Relaxed structures from a DFT study of interstitial H near the interface of Al2O3 on GaN(0001)

They can include metastable forms and reference structures, such as a clean host or a free molecule. Learned potentials proposed many of the starting structures, and made any amorphous part.

A periodic cell (Al104Ga150H9N150O158, net moment 1 μB), relaxed in HSE06:
571
Lattice="11.037 11.47 0 -11.92 11.47 0 -0.3313 -0.3754 23.6772" pbc="T T T"
N -3.618 5.5 0.042
N 0.793 10.092 0.039
N -4.059 16.971 0.044
N 0.352 21.56 0.038
N 2.526 4.008 0.069
N -0.525 4.788 0.115
N -3.178 13.929 0.118
N 8.293 13.927 0.107
N 2.083 15.478 0.079
N -0.966 16.258 0.127
N 0.336 1.689 0.185
N 4.747 6.269 0.172
N 1.685 7.072 0.245
N -4.516 8.557 0.153
N 6.962 8.557 0.154
N -7.573 9.366 0.187
N 3.904 9.368 0.187
N -5.379 11.644 0.237
N 6.096 11.644 0.236
N -0.106 13.161 0.198
N 4.306 17.738 0.171
N -1.433 7.834 0.291
N -2.323 10.891 0.282
N 9.156 10.892 0.282
N 1.242 18.535 0.258
N -1.875 19.305 0.292
Ga -8.933 10.629 0.741
Ga 2.544 10.63 0.743
Ga -6.759 12.955 0.673
Ga 4.717 12.957 0.674
Ga -9.759 13.664 0.686
Ga 1.716 13.668 0.704
Ga -4.566 15.211 0.676
Ga 6.911 15.211 0.672
Ga -1.008 3.01 0.755
Ga 1.225 5.251 0.783
Ga -1.901 6.004 0.8
Ga -4.923 6.753 0.772
Ga 3.48 7.578 0.819
Ga 0.341 8.361 0.833
Ga -5.81 9.83 0.828
Ga 5.667 9.831 0.828
Ga -0.513 11.341 0.799
Ga -1.444 14.482 0.774
Ga -7.612 15.942 0.75
Ga 3.868 15.942 0.751
Ga 0.783 16.716 0.803
Ga -2.344 17.477 0.803
Ga -5.365 18.223 0.773
Ga 3.039 19.046 0.82
Ga -0.1 19.831 0.835
Ga -0.954 22.811 0.799
Ga -2.794 9.086 0.884
Ga 8.685 9.087 0.884
Ga -3.619 12.203 0.853
Ga 7.858 12.202 0.851
N -9.792 13.661 2.648
N -0.998 2.97 2.699
N 4.304 4.493 2.714
N 1.233 5.289 2.72
N -4.948 6.79 2.732
N 6.53 6.79 2.733
N -8.937 10.622 2.707
N 2.54 10.627 2.708
N -0.525 11.379 2.741
N 10.955 11.381 2.742
N -6.73 12.915 2.664
N 4.742 12.916 2.665
N 1.671 13.676 2.675
N -1.418 14.447 2.725
N -4.525 15.203 2.676
N 6.949 15.203 2.674
N 3.863 15.964 2.714
N 0.786 16.737 2.745
N -1.864 6.016 2.752
N 3.439 7.57 2.756
N 0.353 8.339 2.768
N -2.755 9.094 2.807
N 8.723 9.095 2.807
N -5.83 9.857 2.764
N 5.648 9.858 2.764
N -3.63 12.165 2.779
N 7.844 12.162 2.778
N -2.308 17.489 2.754
N 2.996 19.035 2.757
N -0.088 19.805 2.77
Ga -8.483 12.405 3.338
Ga 2.99 12.41 3.343
Ga -6.281 14.689 3.332
Ga 5.196 14.69 3.332
Ga 0.356 1.711 3.352
Ga 2.54 3.978 3.352
Ga -0.53 4.746 3.379
Ga -3.637 5.501 3.358
Ga 4.762 6.276 3.357
Ga 1.674 7.054 3.39
Ga -1.42 7.805 3.389
Ga -4.521 8.571 3.405
Ga 6.957 8.572 3.404
Ga -7.609 9.359 3.372
Ga 3.869 9.362 3.372
Ga 0.795 10.118 3.402
Ga -2.298 10.886 3.399
Ga 9.18 10.888 3.398
Ga -5.41 11.658 3.368
Ga 6.065 11.658 3.367
Ga -0.088 13.172 3.36
Ga -3.193 13.958 3.371
Ga 8.278 13.957 3.365
Ga 2.106 15.45 3.361
Ga -0.978 16.224 3.388
Ga -4.08 16.972 3.36
Ga 4.322 17.746 3.357
Ga 1.231 18.518 3.394
Ga -1.862 19.277 3.39
Ga 0.355 21.587 3.402
H 0.799 3.461 4.274
N 0.343 1.674 5.336
N 2.558 3.989 5.338
N -3.633 5.519 5.312
N 4.763 6.294 5.312
N 1.665 7.045 5.34
N -1.417 7.812 5.34
N -4.512 8.589 5.347
N 6.967 8.589 5.347
N -7.612 9.357 5.324
N 3.867 9.358 5.324
N 0.785 10.108 5.346
N -2.293 10.884 5.346
N 9.183 10.879 5.347
N -5.401 11.653 5.317
N 6.076 11.653 5.317
N -8.495 12.407 5.301
N 2.983 12.407 5.303
N -0.093 13.164 5.318
N -3.177 13.941 5.327
N 8.298 13.941 5.324
N -6.272 14.695 5.294
N 5.201 14.696 5.293
N 2.099 15.454 5.32
N -0.976 16.22 5.342
N -4.07 16.988 5.313
N 4.316 17.761 5.312
N 1.224 18.511 5.342
N -1.857 19.278 5.341
N 0.345 21.572 5.346
N -0.547 4.761 5.356
Ga 4.332 4.505 5.933
Ga -4.951 6.797 5.95
Ga -6.733 12.919 5.948
Ga 4.745 12.919 5.948
Ga 3.873 15.97 5.926
Ga 2.109 2.196 5.983
Ga -0.975 2.962 5.986
Ga 1.226 5.268 5.996
Ga -1.879 6.035 5.971
Ga 6.533 6.798 5.95
Ga -8.046 7.568 5.952
Ga 3.433 7.569 5.952
Ga 0.345 8.323 5.987
Ga -2.733 9.095 5.974
Ga 8.744 9.09 5.974
Ga -5.844 9.871 5.958
Ga 5.635 9.871 5.958
Ga -8.933 10.629 5.974
Ga 2.545 10.631 5.974
Ga -0.528 11.388 5.993
Ga 10.946 11.369 6.002
Ga -3.631 12.153 5.961
Ga 7.847 12.152 5.961
Ga 1.663 13.672 5.974
Ga -1.409 14.434 5.979
Ga -4.51 15.209 5.951
Ga 6.964 15.209 5.95
Ga 0.784 16.73 5.988
Ga -2.308 17.494 5.966
Ga -0.096 19.788 5.988
N 2.098 2.2 7.941
N -0.96 2.953 7.944
N -4.065 3.742 7.9
N 4.317 4.514 7.876
N -1.873 6.025 7.921
N -4.938 6.815 7.894
N 6.542 6.815 7.895
N -8.052 7.574 7.901
N 3.427 7.574 7.902
N 0.348 8.314 7.941
N -2.714 9.093 7.924
N -5.847 9.883 7.905
N 5.632 9.882 7.905
N -8.945 10.63 7.923
N 2.533 10.63 7.923
N -0.515 11.376 7.949
N -3.626 12.141 7.914
N 7.852 12.141 7.914
N -6.745 12.922 7.895
N 4.733 12.922 7.895
N 1.655 13.671 7.935
N -1.4 14.423 7.94
N -4.505 15.211 7.901
N 3.871 15.982 7.87
N -2.312 17.492 7.916
N -0.093 19.782 7.942
N -3.155 20.561 7.924
N 1.218 5.262 7.964
N -11.994 11.371 7.956
N 0.776 16.73 7.96
Ga -2.743 2.454 8.539
Ga 2.573 3.98 8.544
Ga -6.71 6.3 8.488
Ga 4.77 6.303 8.491
Ga -4.5 8.618 8.513
Ga 6.978 8.618 8.514
Ga -7.614 9.365 8.538
Ga 3.864 9.366 8.538
Ga -3.181 13.925 8.537
Ga -6.283 14.705 8.505
Ga 5.193 14.706 8.502
Ga 2.13 15.449 8.543
Ga 0.349 1.668 8.63
Ga -0.575 4.751 8.579
Ga -3.637 5.529 8.558
Ga 1.678 7.059 8.577
Ga -1.412 7.791 8.585
Ga -10.686 10.082 8.616
Ga 0.791 10.085 8.612
Ga -2.284 10.882 8.576
Ga 9.193 10.879 8.579
Ga -5.408 11.674 8.552
Ga 6.07 11.674 8.552
Ga -8.496 12.401 8.585
Ga 2.981 12.403 8.582
Ga -0.091 13.141 8.629
Ga -1.015 16.219 8.578
Ga -4.076 16.999 8.556
Ga 1.236 18.526 8.575
Ga -1.853 19.259 8.584
N -6.695 6.321 10.412
N 4.784 6.322 10.414
N -4.488 8.669 10.445
N 6.99 8.67 10.446
N -6.287 14.728 10.43
N 5.19 14.728 10.428
N -2.738 2.459 10.475
N 2.601 3.979 10.505
N -3.664 5.535 10.519
N -1.407 7.756 10.539
N -7.625 9.378 10.479
N 3.854 9.378 10.479
N -2.259 10.888 10.524
N 9.219 10.888 10.526
N -5.431 11.721 10.5
N 6.047 11.721 10.499
N -8.52 12.398 10.54
N 2.957 12.399 10.538
N -3.178 13.93 10.473
N 2.159 15.448 10.504
N -4.105 17.005 10.518
N -1.848 19.225 10.538
N 0.346 1.638 10.627
N -0.602 4.747 10.553
N 1.7 7.031 10.56
N -10.673 10.019 10.58
N 0.805 10.02 10.577
N -0.095 13.109 10.626
N -1.044 16.216 10.552
N 1.258 18.5 10.559
Ga -4.088 3.721 11.049
Ga 1.224 5.219 11.004
Ga -4.527 15.192 11.049
Ga 0.782 16.688 11.004
Ga -1.004 2.932 11.141
Ga 4.378 4.558 11.072
Ga -4.965 6.874 11.067
Ga 6.515 6.874 11.068
Ga -7.986 7.589 11.082
Ga 3.492 7.59 11.083
Ga -2.703 9.112 11.089
Ga 8.775 9.111 11.09
Ga -5.846 9.925 11.058
Ga 5.633 9.925 11.058
Ga -1.445 14.402 11.141
Ga 3.936 16.028 11.07
Ga 2.124 2.217 11.204
Ga -8.938 10.616 11.21
Ga 2.54 10.617 11.207
Ga -3.637 12.146 11.165
Ga 7.84 12.146 11.166
Ga -6.77 12.994 11.164
Ga 4.708 12.994 11.162
Ga 1.682 13.687 11.204
Ga -1.944 6.024 11.27
Ga 0.341 8.239 11.252
Ga -11.986 11.272 11.295
Ga -0.508 11.272 11.294
Ga -2.385 17.493 11.27
Ga -0.101 19.707 11.252
H -3.597 12.112 12.705
H 7.879 12.111 12.706
O 1.093 5.034 12.835
O -4.887 7.393 12.83
O 6.592 7.394 12.831
O 0.651 16.504 12.836
O -7.589 7.51 12.882
O 3.89 7.512 12.883
O -2.397 8.966 12.919
O -6.144 9.996 12.874
O 5.334 9.998 12.874
O -7.117 13.407 12.936
O 4.361 13.406 12.935
O -4.605 14.846 12.872
O 6.872 14.845 12.872
O -7.16 16.246 12.922
O 4.318 16.245 12.92
O -2.838 20.436 12.919
O 1.838 2.465 13.044
O 1.396 13.935 13.044
O -1.087 3.009 13.079
O -2.442 6.14 13.133
O -0.241 10.712 13.092
O -8.918 10.841 13.097
O 2.56 10.841 13.095
O -1.528 14.479 13.079
O -2.884 17.61 13.133
O -0.683 22.181 13.093
O 0.229 7.856 13.163
O -0.212 19.326 13.163
Al -3.33 7.678 13.66
Al -6.32 14.775 13.744
Al 5.158 14.775 13.742
Al -3.771 19.149 13.661
Al 0.506 3.594 13.787
Al -6.176 8.384 13.802
Al 5.302 8.386 13.803
Al 0.065 15.064 13.787
Al -2.759 2.906 13.884
Al 4.033 6.078 13.913
Al 0.836 6.381 13.939
Al -7.308 10.891 13.937
Al 4.169 10.893 13.936
Al -3.2 14.377 13.884
Al 3.591 17.547 13.913
Al 0.395 17.851 13.94
Al -0.903 9.209 14.065
Al -1.345 20.679 14.065
Al -10.347 11.14 14.31
Al 1.131 11.14 14.309
Al -9.087 13.873 14.533
Al 2.391 13.873 14.533
O -3.267 12.804 14.749
O 8.211 12.804 14.748
O -0.291 5.238 14.826
O 2.432 6.202 14.755
O -4.506 8.624 14.849
O 6.972 8.625 14.849
O -0.733 16.708 14.827
O 1.99 17.672 14.755
Al -2.142 5.742 14.913
Al -2.584 17.212 14.912
O -7.22 9.421 14.972
O 4.258 9.423 14.973
O -6.393 11.943 15.01
O 5.086 11.943 15.009
O -7.801 15.052 15.005
O 3.677 15.054 15.002
O -6.39 6.866 15.054
O 5.088 6.868 15.055
O -1.837 7.627 15.103
O -2.278 19.097 15.103
O 0.416 0.786 15.175
O -2.509 4.025 15.178
O 0.709 9.628 15.235
O -2.032 10.251 15.211
O 9.447 10.252 15.212
O -8.884 12.223 15.227
O 2.596 12.222 15.224
O -0.025 12.256 15.176
O -5.266 14.449 15.222
O 6.212 14.449 15.222
O -2.95 15.495 15.179
O 0.267 21.098 15.235
O 1.347 3.148 15.357
Al -1.776 11.977 15.366
Al 9.702 11.978 15.365
O 0.906 14.618 15.357
Al -4.9 12.644 15.584
Al 6.579 12.644 15.584
O -3.952 5.946 15.664
O -4.393 17.416 15.663
Al -3.509 9.64 15.933
Al 7.969 9.641 15.934
Al -4.975 7.327 16.12
Al 6.504 7.328 16.12
Al -4.017 4.224 16.288
Al -4.458 15.694 16.288
Al 2.424 6.492 16.504
O -4.22 11.094 16.545
O 7.257 11.094 16.546
Al -7.423 12.312 16.499
Al 4.056 12.312 16.497
Al 1.982 17.961 16.505
Al 0.623 1.976 16.636
Al -0.159 5.069 16.628
Al 0.181 13.446 16.636
Al -0.602 16.538 16.629
Al -7.408 9.158 16.66
Al 4.071 9.159 16.66
Al -7.576 15.425 16.731
Al 3.903 15.426 16.73
O -1.153 1.454 16.833
O -8.892 8.217 16.84
O 2.587 8.218 16.84
O -1.593 12.92 16.836
O 0.749 6.501 16.888
Al 0.973 9.092 16.887
O 0.307 17.969 16.89
Al 0.532 20.563 16.888
O -1.747 5.826 16.959
Al -1.864 7.609 17.022
O -2.19 17.298 16.96
Al -2.305 19.08 17.02
O -3.509 8.28 17.079
O 7.97 8.28 17.079
O -5.771 12.903 17.199
O 5.707 12.903 17.199
O -6.151 8.054 17.349
O 5.327 8.056 17.349
O -8.103 13.835 17.298
O 3.374 13.834 17.291
O 3.23 5.215 17.412
O -0.714 8.899 17.437
O -5.999 15.986 17.372
O 5.479 15.985 17.372
O 2.789 16.684 17.411
O -1.155 20.369 17.438
O -0.004 3.562 17.509
O -7.503 10.752 17.458
O 3.975 10.754 17.459
O -0.451 15.03 17.509
O -2.973 3.822 17.771
O -3.414 15.293 17.772
Al -1.922 2.458 18.025
Al -2.361 13.93 18.024
Al -4.771 11.83 18.066
Al 6.705 11.829 18.066
O -10.426 12.865 18.123
O 1.059 12.869 18.124
O -9.931 9.852 18.473
O 1.547 9.853 18.473
Al -2.418 5.357 18.697
O -3.425 12.652 18.748
O 8.052 12.65 18.748
Al -2.859 16.829 18.698
O -1.785 7.215 18.998
Al -8.608 13.797 18.989
Al 2.855 13.795 18.977
O -2.226 18.689 19.001
Al -6.411 7.683 19.064
Al 5.067 7.684 19.065
Al -1.206 9.311 19.116
Al -1.65 20.776 19.119
O -5.572 10.795 19.245
O 5.904 10.795 19.247
Al -10.393 11.449 19.204
Al 1.087 11.45 19.206
Al -6.028 16.113 19.198
Al 5.447 16.111 19.198
O -0.635 11.026 19.313
O -1.078 22.492 19.315
Al 0.309 3.467 19.381
O 2.137 3.679 19.358
Al 2.927 5.325 19.374
O -6.833 6.016 19.418
O 4.647 6.016 19.416
O -7.739 8.814 19.421
O 3.739 8.816 19.424
O -2.797 10.121 19.368
O 8.68 10.12 19.366
Al -7.391 10.652 19.354
Al 4.086 10.655 19.357
Al -0.136 14.942 19.384
O 1.689 15.151 19.354
Al 2.486 16.793 19.375
O -0.924 2.2 19.5
O -0.775 4.958 19.453
O 1.668 6.646 19.458
O -1.365 13.673 19.502
O -1.215 16.432 19.45
O 1.228 18.115 19.46
O -8.529 12.073 19.598
O 2.946 12.074 19.599
O -3.946 5.204 19.706
Al 1.935 8.45 19.651
Al -2.064 11.976 19.682
Al 9.414 11.973 19.68
O -7.107 14.75 19.68
O 4.359 14.752 19.676
O -4.385 16.675 19.708
Al 1.495 19.919 19.651
Al -0.203 6.667 19.814
Al -0.643 18.137 19.817
O -4.991 8.104 19.944
O 6.487 8.104 19.945
Al -4.369 9.692 19.872
Al 7.108 9.693 19.873
O 0.106 8.503 20.08
O -0.333 19.972 20.082
O -10.34 11.188 21.135
O 1.136 11.19 21.137
O 0.534 3.627 21.306
O 3.048 5.14 21.3
O -7.504 10.62 21.318
O 3.97 10.624 21.322
O 6.283 13.57 21.345
O 0.092 15.099 21.312
O 2.605 16.607 21.303
O -2.606 12.103 21.414
O 8.869 12.102 21.41
O -5.187 13.573 21.355
O -9.444 8.653 21.47
O 2.033 8.654 21.47
O -8.516 13.756 21.543
O 2.957 13.756 21.549
O 5.361 16.248 21.535
O -6.116 16.251 21.539
O -2.521 3.858 21.584
O -0.704 6.32 21.554
O -4.239 9.759 21.64
O 7.239 9.759 21.641
Al -6.68 14.421 21.564
Al 4.792 14.419 21.559
O -2.958 15.331 21.591
O -1.144 17.789 21.558
Al -3.88 5.132 21.653
O -3.463 6.923 21.728
O -6.653 7.644 21.747
O 4.824 7.645 21.748
O -1.452 9.264 21.746
Al -8.756 11.924 21.671
Al 2.718 11.927 21.677
Al -4.319 16.603 21.655
O -3.904 18.393 21.73
O -1.894 20.734 21.745
Al 0.473 9.596 21.768
Al 0.033 21.065 21.767
Al 2.235 3.646 21.855
Al -0.875 4.521 21.907
Al -4.851 8.071 21.892
Al 6.627 8.071 21.893
Al -3.575 13.609 21.909
Al 7.895 13.607 21.9
Al 1.791 15.116 21.865
Al -1.314 15.992 21.921
Al 4.476 5.9 21.988
Al -7.819 9.005 22.009
Al 3.658 9.007 22.008
Al 4.034 17.368 21.987
Al -1.854 7.527 22.143
Al -2.715 10.478 22.141
Al 8.763 10.479 22.14
Al -2.295 18.998 22.144
H -0.019 1.287 22.844
H 1.353 6.735 22.905
H -5.673 11.237 22.895
H 5.8 11.238 22.895
H -0.46 12.766 22.856
H 0.906 18.187 22.917
N -8.823 11.98 23.644
N 2.649 11.985 23.653
N -6.662 14.339 23.655
N 4.814 14.339 23.653
